Relaxed point defects in PbTeO3 (P21/m)

Each is one defect in a periodic cell, named by the atoms that it adds and removes. Nearby atoms may have rearranged, and its site needn't be the most stable one. Unless it was free, the lattice is the bulk crystal's, which may come from another functional.

One O vacancy (O35Pb12Te12), relaxed in r2SCAN+rVV10:
59
Lattice="-6.0952 5.7073 -6.4975 -6.0952 -5.7073 -6.4975 -7.0874 -17.122 6.9538" pbc="T T T"
O -12.653 -2.89 -10.647
O -10.095 -2.795 -8.828
O -10.276 -0.028 -8.615
Pb -8.177 1.174 -8.643
O -10.228 -5.692 -8.544
Pb -12.543 -4.155 -8.547
O -14.66 -8.463 -8.423
O -7.829 -1.21 -7.607
Te -10.262 -7.208 -7.461
Te -10.315 -1.506 -7.469
O -12.143 -7.434 -7.403
O -16.516 -12.543 -7.146
O -8.847 -4.301 -5.633
Te -6.247 -4.168 -5.533
Te -6.305 1.485 -5.461
O -13.201 -9.979 -5.388
Te -10.697 -4.293 -5.357
Te -10.687 -9.994 -5.328
O -17.522 -15.2 -5.111
Pb -8.635 -7.175 -4.185
Pb -8.435 -1.387 -4.16
O -6.419 0.069 -4.248
O -15.114 -14.208 -4.062
O -10.756 -8.554 -4.109
Pb -17.192 -18.745 -4.001
Pb -12.842 -12.911 -4.022
O -10.806 -11.291 -3.975
O -10.766 -5.644 -4.026
O -6.564 -2.976 -4.033
O -15.32 -17.003 -3.826
O -3.967 -2.767 -2.34
O -8.365 -5.744 -2.183
O -8.464 -11.457 -2.087
O -8.562 -8.45 -2.061
Pb -2.061 1.251 -2.073
O -12.847 -14.17 -1.958
O -12.838 -17.193 -1.921
Pb -10.85 -15.815 -1.898
Pb -10.847 -10.007 -1.88
Pb -6.46 -3.974 -1.935
O -12.788 -11.442 -1.834
O -1.714 -1.23 -1.084
O -6.082 -7.464 -0.851
Te -8.56 -7.029 -0.819
Te -8.609 -12.735 -0.712
Te -13.054 -18.597 -0.632
Te -13.028 -12.856 -0.627
O -10.462 -12.609 -0.449
O -2.725 -4.285 0.959
O -7.138 -10.144 1.205
Te -8.969 -15.724 1.325
Te -9.013 -10.001 1.312
O -11.523 -15.389 1.457
O -9.083 -14.196 2.413
O -4.711 -8.624 2.413
Pb -11.078 -18.7 2.508
Pb -6.776 -12.807 2.468
O -9.073 -16.986 2.71
O -6.757 -14.179 4.51
